Relaxed structures from a DFT study of the reaction GaCH3(g) → GaCH3* (adsorption of a growth species) on clean AlN(11-20)

They can include metastable forms, forms that only their symmetry keeps from distorting, and reference structures, such as a clean host or a free molecule. Many lattices were held, and may come from another functional. Learned potentials proposed many of the starting structures, and made any amorphous part.

A slab (40 Al, 1 C, 1 Ga, 19 H and 40 N atoms), relaxed in r2SCAN+rVV10 with the first 32 atoms held:
101
Lattice="10.7519 0 0 0 9.9456 0 0 0 25" pbc="T T F"
H 3.729 1.994 6
H 9.105 1.994 6
H 1.647 4.48 6
H 7.022 4.48 6
H 3.729 6.966 6
H 9.105 6.966 6
H 1.647 9.453 6
H 7.022 9.453 6
H 1.376 2.213 6.469
H 6.752 2.213 6.469
H 4 4.699 6.469
H 9.376 4.699 6.469
H 1.376 7.186 6.469
H 6.752 7.186 6.469
H 4 9.672 6.469
H 9.376 9.672 6.469
Al 0.896 0 7.3
Al 6.272 0 7.3
N 0.896 1.898 7.3
N 6.272 1.898 7.3
Al 4.48 2.486 7.3
Al 9.856 2.486 7.3
N 4.48 4.385 7.3
N 9.856 4.385 7.3
Al 0.896 4.973 7.3
Al 6.272 4.973 7.3
N 0.896 6.871 7.3
N 6.272 6.871 7.3
Al 4.48 7.459 7.3
Al 9.856 7.459 7.3
N 4.48 9.357 7.3
N 9.856 9.357 7.3
Al 3.558 0.021 8.843
Al 8.938 0.018 8.845
Al 1.816 2.507 8.844
Al 7.194 2.512 8.842
Al 3.56 4.992 8.846
Al 8.936 4.996 8.845
Al 1.814 7.479 8.847
Al 7.196 7.476 8.84
N 3.598 1.908 8.86
N 8.973 1.908 8.86
N 1.779 4.396 8.861
N 7.151 4.401 8.869
N 3.596 6.881 8.86
N 8.979 6.885 8.871
N 1.779 9.368 8.862
N 7.155 9.365 8.861
Al 0.888 0.014 10.395
Al 6.261 0.02 10.384
N 0.913 1.915 10.392
N 6.286 1.916 10.388
Al 4.49 2.502 10.389
Al 9.87 2.5 10.388
N 4.463 4.399 10.394
N 9.847 4.4 10.385
Al 0.891 4.99 10.395
Al 6.258 4.979 10.418
N 0.918 6.888 10.398
N 6.275 6.884 10.389
Al 4.482 7.475 10.387
Al 9.877 7.476 10.416
N 4.468 9.374 10.391
N 9.845 9.375 10.389
Al 7.195 7.473 11.926
Al 3.572 0 11.992
Al 8.961 0.005 11.991
N 3.586 1.896 11.953
N 8.962 1.904 11.95
Al 1.808 2.5 11.99
Al 7.186 2.502 11.98
N 1.793 4.397 11.961
N 7.162 4.393 11.975
Al 3.582 4.979 12.001
Al 8.948 4.975 11.973
N 3.594 6.876 11.964
N 8.962 6.878 11.97
Al 1.789 7.467 12.014
N 1.799 9.362 11.959
N 7.17 9.362 11.95
Al 0.74 0.115 13.308
Al 6.117 0.128 13.293
Al 4.619 2.608 13.304
Al 10.024 2.591 13.304
Al 0.734 5.102 13.315
Al 4.649 7.557 13.302
N 0.911 1.885 13.482
N 6.262 1.892 13.472
N 4.479 4.376 13.489
N 9.853 4.362 13.473
Al 6.191 4.961 13.493
N 6.312 6.839 13.481
N 0.877 6.867 13.496
Al 9.942 7.561 13.485
N 4.502 9.32 13.482
N 9.862 9.365 13.476
Ga 7.878 6.576 14.746
H 6.846 3.591 15.012
C 7.147 4.603 15.36
H 8.156 4.4 15.73
H 6.486 4.836 16.203

A slab (40 Al, 1 C, 1 Ga, 19 H and 40 N atoms), relaxed in r2SCAN+rVV10 with the first 32 atoms held:
101
Lattice="10.7519 0 0 0 9.9456 0 0 0 25" pbc="T T F"
H 3.729 1.994 6
H 9.105 1.994 6
H 1.647 4.48 6
H 7.022 4.48 6
H 3.729 6.966 6
H 9.105 6.966 6
H 1.647 9.453 6
H 7.022 9.453 6
H 1.376 2.213 6.469
H 6.752 2.213 6.469
H 4 4.699 6.469
H 9.376 4.699 6.469
H 1.376 7.186 6.469
H 6.752 7.186 6.469
H 4 9.672 6.469
H 9.376 9.672 6.469
Al 0.896 0 7.3
Al 6.272 0 7.3
N 0.896 1.898 7.3
N 6.272 1.898 7.3
Al 4.48 2.486 7.3
Al 9.856 2.486 7.3
N 4.48 4.385 7.3
N 9.856 4.385 7.3
Al 0.896 4.973 7.3
Al 6.272 4.973 7.3
N 0.896 6.871 7.3
N 6.272 6.871 7.3
Al 4.48 7.459 7.3
Al 9.856 7.459 7.3
N 4.48 9.357 7.3
N 9.856 9.357 7.3
Al 3.558 0.017 8.844
Al 8.935 0.019 8.845
Al 1.813 2.51 8.844
Al 7.194 2.507 8.842
Al 3.556 4.998 8.839
Al 8.937 4.995 8.847
Al 1.817 7.476 8.847
Al 7.192 7.481 8.845
N 3.594 1.908 8.858
N 8.973 1.908 8.86
N 1.774 4.399 8.872
N 7.155 4.395 8.861
N 3.604 6.884 8.869
N 8.973 6.882 8.86
N 1.777 9.366 8.86
N 7.153 9.369 8.862
Al 0.882 0.01 10.389
Al 6.261 0.014 10.393
N 0.904 1.912 10.387
N 6.286 1.915 10.39
Al 4.493 2.49 10.382
Al 9.861 2.501 10.391
N 4.478 4.392 10.386
N 9.831 4.398 10.399
Al 0.874 4.987 10.418
Al 6.271 4.998 10.387
N 0.904 6.886 10.388
N 6.29 6.892 10.393
Al 4.497 7.483 10.415
Al 9.862 7.471 10.395
N 4.466 9.382 10.393
N 9.838 9.372 10.392
N 3.578 1.91 11.95
Al 3.55 4.99 11.913
N 8.953 1.897 11.955
Al 1.794 2.493 11.979
Al 7.178 2.494 11.988
N 1.786 4.386 11.974
N 7.15 4.389 11.966
Al 8.955 4.982 12.012
N 3.593 6.877 11.962
N 8.954 6.877 11.961
Al 1.808 7.456 11.98
Al 7.166 7.477 12.006
N 1.791 9.358 11.95
N 7.161 9.375 11.964
Al 3.572 9.942 11.996
Al 8.944 9.944 11.995
Al 0.737 0.098 13.307
Al 6.097 0.123 13.311
Al 4.614 2.588 13.306
Al 10.002 2.597 13.305
Al 6.113 5.118 13.303
Al 10.031 7.553 13.307
N 0.888 1.868 13.472
N 6.255 1.905 13.482
N 4.422 4.394 13.524
N 9.864 4.362 13.491
Al 0.803 5.026 13.468
N 0.913 6.834 13.47
N 6.256 6.872 13.482
Al 4.556 7.559 13.505
N 9.858 9.323 13.481
N 4.469 9.366 13.493
Ga 3.265 5.775 14.75
H 1.442 3.501 14.904
C 1.821 4.428 15.386
H 1.046 4.864 16.023
H 2.561 3.977 16.064

A slab (40 Al, 1 C, 1 Ga, 19 H and 40 N atoms), relaxed in r2SCAN+rVV10 with the first 32 atoms held:
101
Lattice="10.7519 0 0 0 9.9456 0 0 0 25" pbc="T T F"
H 3.729 1.994 6
H 9.105 1.994 6
H 1.647 4.48 6
H 7.022 4.48 6
H 3.729 6.966 6
H 9.105 6.966 6
H 1.647 9.453 6
H 7.022 9.453 6
H 1.376 2.213 6.469
H 6.752 2.213 6.469
H 4 4.699 6.469
H 9.376 4.699 6.469
H 1.376 7.186 6.469
H 6.752 7.186 6.469
H 4 9.672 6.469
H 9.376 9.672 6.469
Al 0.896 0 7.3
Al 6.272 0 7.3
N 0.896 1.898 7.3
N 6.272 1.898 7.3
Al 4.48 2.486 7.3
Al 9.856 2.486 7.3
N 4.48 4.385 7.3
N 9.856 4.385 7.3
Al 0.896 4.973 7.3
Al 6.272 4.973 7.3
N 0.896 6.871 7.3
N 6.272 6.871 7.3
Al 4.48 7.459 7.3
Al 9.856 7.459 7.3
N 4.48 9.357 7.3
N 9.856 9.357 7.3
Al 3.558 0.02 8.843
Al 8.939 0.024 8.844
Al 1.814 2.508 8.847
Al 7.196 2.511 8.839
Al 3.56 4.994 8.845
Al 8.935 4.989 8.847
Al 1.817 7.478 8.845
Al 7.194 7.476 8.844
N 3.597 1.908 8.861
N 8.978 1.913 8.872
N 1.779 4.395 8.86
N 7.148 4.398 8.87
N 3.598 6.883 8.862
N 8.975 6.88 8.86
N 1.779 9.367 8.86
N 7.158 9.367 8.858
Al 0.89 0.014 10.391
Al 6.258 0.004 10.382
N 0.92 1.912 10.399
N 6.274 1.906 10.386
Al 4.481 2.512 10.387
Al 9.878 2.501 10.418
N 4.461 4.406 10.393
N 9.847 4.399 10.389
Al 0.89 4.984 10.395
Al 6.255 4.996 10.415
N 0.913 6.886 10.392
N 6.286 6.895 10.392
Al 4.49 7.473 10.393
Al 9.869 7.469 10.39
N 4.465 9.374 10.39
N 9.848 9.371 10.387
Al 7.201 2.504 11.912
Al 3.573 0.008 11.988
Al 8.957 0.007 11.979
N 3.602 1.903 11.966
N 8.965 1.9 11.973
Al 1.796 2.496 12.012
N 1.797 4.39 11.96
N 7.158 4.391 11.962
Al 3.585 4.991 12.005
Al 8.943 4.97 11.981
N 3.59 6.889 11.964
N 8.96 6.872 11.951
Al 1.807 7.458 11.995
Al 7.178 7.456 11.997
N 1.798 9.357 11.955
N 7.173 9.37 11.95
Al 0.749 0.11 13.305
Al 6.137 0.103 13.307
Al 4.638 2.632 13.302
Al 0.72 5.066 13.307
Al 4.653 7.583 13.312
Al 10.014 7.557 13.307
N 0.887 1.875 13.491
N 6.33 1.909 13.524
Al 9.948 2.539 13.469
N 9.838 4.347 13.471
N 4.495 4.386 13.482
Al 6.195 5.073 13.505
N 0.893 6.837 13.481
N 6.281 6.879 13.493
N 9.863 9.328 13.473
N 4.496 9.365 13.483
Ga 7.486 3.289 14.748
H 9.31 1.016 14.907
C 8.926 1.941 15.388
H 9.697 2.377 16.031
H 8.182 1.487 16.06

A slab (40 Al, 1 C, 1 Ga, 19 H and 40 N atoms), relaxed in r2SCAN+rVV10 with the first 32 atoms held:
101
Lattice="10.7519 0 0 0 9.9456 0 0 0 25" pbc="T T F"
H 3.729 1.994 6
H 9.105 1.994 6
H 1.647 4.48 6
H 7.022 4.48 6
H 3.729 6.966 6
H 9.105 6.966 6
H 1.647 9.453 6
H 7.022 9.453 6
H 1.376 2.213 6.469
H 6.752 2.213 6.469
H 4 4.699 6.469
H 9.376 4.699 6.469
H 1.376 7.186 6.469
H 6.752 7.186 6.469
H 4 9.672 6.469
H 9.376 9.672 6.469
Al 0.896 0 7.3
Al 6.272 0 7.3
N 0.896 1.898 7.3
N 6.272 1.898 7.3
Al 4.48 2.486 7.3
Al 9.856 2.486 7.3
N 4.48 4.385 7.3
N 9.856 4.385 7.3
Al 0.896 4.973 7.3
Al 6.272 4.973 7.3
N 0.896 6.871 7.3
N 6.272 6.871 7.3
Al 4.48 7.459 7.3
Al 9.856 7.459 7.3
N 4.48 9.357 7.3
N 9.856 9.357 7.3
Al 3.56 0.02 8.845
Al 8.933 0.015 8.844
Al 1.819 2.506 8.842
Al 7.19 2.51 8.844
Al 3.562 4.995 8.846
Al 8.933 4.999 8.838
Al 1.813 7.481 8.847
Al 7.193 7.478 8.846
N 3.599 1.909 8.862
N 8.972 1.907 8.858
N 1.78 4.394 8.86
N 7.152 4.399 8.868
N 3.595 6.883 8.86
N 8.98 6.885 8.878
N 1.777 9.369 8.86
N 7.153 9.367 8.859
Al 0.883 0.012 10.39
Al 6.259 0.013 10.39
N 0.913 1.914 10.39
N 6.283 1.914 10.387
Al 4.49 2.503 10.393
Al 9.871 2.489 10.379
N 4.458 4.402 10.396
N 9.857 4.392 10.388
Al 0.898 4.997 10.386
Al 6.25 4.992 10.408
N 0.906 6.89 10.393
N 6.281 6.888 10.386
Al 4.485 7.473 10.395
Al 9.865 7.48 10.434
N 4.464 9.374 10.392
N 9.839 9.378 10.392
N 8.958 1.91 11.946
Al 8.927 4.994 11.904
N 7.166 9.361 11.949
Al 3.568 0.01 11.99
N 3.589 1.906 11.96
Al 1.814 2.49 11.987
Al 7.171 2.495 11.984
N 1.783 4.384 11.96
N 7.164 4.39 11.959
Al 3.585 4.984 12.008
N 3.565 6.878 11.953
N 8.963 6.87 12.002
Al 1.781 7.476 12.002
Al 7.174 7.462 11.987
N 1.788 9.372 11.954
Al 8.948 9.939 11.996
Al 0.726 0.11 13.301
Al 6.109 0.102 13.307
Al 4.645 2.602 13.319
Al 10.006 2.558 13.296
Al 0.769 5.115 13.304
Al 4.622 7.574 13.302
N 0.895 1.891 13.482
N 6.277 1.869 13.474
N 4.488 4.367 13.493
N 9.836 4.373 13.52
Al 6.167 5.058 13.454
N 0.877 6.866 13.483
N 6.249 6.868 13.456
Al 9.918 7.532 13.543
N 4.467 9.344 13.484
N 9.852 9.353 13.481
Ga 8.409 5.144 14.748
C 9.232 7.001 15.521
H 9.945 7.844 15.601
H 8.282 7.408 15.88
H 9.644 6.338 16.301

A slab (40 Al, 1 C, 1 Ga, 19 H and 40 N atoms), relaxed in r2SCAN+rVV10 with the first 32 atoms held:
101
Lattice="10.7519 0 0 0 9.9456 0 0 0 25" pbc="T T F"
H 3.729 1.994 6
H 9.105 1.994 6
H 1.647 4.48 6
H 7.022 4.48 6
H 3.729 6.966 6
H 9.105 6.966 6
H 1.647 9.453 6
H 7.022 9.453 6
H 1.376 2.213 6.469
H 6.752 2.213 6.469
H 4 4.699 6.469
H 9.376 4.699 6.469
H 1.376 7.186 6.469
H 6.752 7.186 6.469
H 4 9.672 6.469
H 9.376 9.672 6.469
Al 0.896 0 7.3
Al 6.272 0 7.3
N 0.896 1.898 7.3
N 6.272 1.898 7.3
Al 4.48 2.486 7.3
Al 9.856 2.486 7.3
N 4.48 4.385 7.3
N 9.856 4.385 7.3
Al 0.896 4.973 7.3
Al 6.272 4.973 7.3
N 0.896 6.871 7.3
N 6.272 6.871 7.3
Al 4.48 7.459 7.3
Al 9.856 7.459 7.3
N 4.48 9.357 7.3
N 9.856 9.357 7.3
Al 3.561 0.02 8.847
Al 8.932 0.02 8.841
Al 1.821 2.507 8.844
Al 7.187 2.512 8.845
Al 3.563 4.993 8.85
Al 8.931 4.991 8.844
Al 1.819 7.48 8.845
Al 7.188 7.477 8.845
N 3.599 1.909 8.864
N 8.974 1.91 8.859
N 1.778 4.396 8.865
N 7.15 4.399 8.866
N 3.597 6.882 8.863
N 8.975 6.879 8.864
N 1.778 9.368 8.862
N 7.154 9.366 8.858
Al 0.889 0.014 10.393
Al 6.257 0.012 10.388
N 0.918 1.916 10.398
N 6.282 1.91 10.384
Al 4.491 2.504 10.398
Al 9.876 2.498 10.377
N 4.455 4.4 10.399
N 9.859 4.399 10.4
Al 0.902 4.994 10.4
Al 6.251 4.987 10.416
N 0.913 6.891 10.398
N 6.282 6.887 10.383
Al 4.489 7.47 10.399
Al 9.87 7.476 10.388
N 4.461 9.372 10.395
N 9.844 9.375 10.389
N 8.96 1.908 11.935
N 7.162 4.389 11.94
Al 8.913 4.978 11.942
N 7.17 9.356 11.941
Al 3.577 0.008 12.001
Al 8.935 0.011 11.975
N 3.596 1.908 11.972
Al 1.825 2.498 11.994
Al 7.17 2.504 11.979
N 1.786 4.394 11.987
Al 3.612 4.979 12.033
N 3.579 6.873 11.966
N 8.965 6.87 11.96
Al 1.81 7.463 12
Al 7.166 7.457 11.986
N 1.789 9.363 11.966
Al 0.744 0.128 13.311
Al 6.114 0.087 13.309
Al 4.669 2.614 13.329
Al 10.008 2.561 13.281
Al 0.737 5.085 13.335
Al 4.65 7.559 13.316
Al 10.01 7.61 13.293
N 0.896 1.9 13.485
N 6.29 1.852 13.468
N 4.538 4.379 13.501
N 9.803 4.357 13.539
Al 6.266 5.037 13.539
N 0.868 6.849 13.489
N 6.281 6.871 13.468
N 4.471 9.33 13.487
N 9.853 9.372 13.476
Ga 8.329 4.774 15.015
H 10.141 6.133 16.243
C 9.526 5.266 16.517
H 10.218 4.442 16.727
H 8.984 5.508 17.433
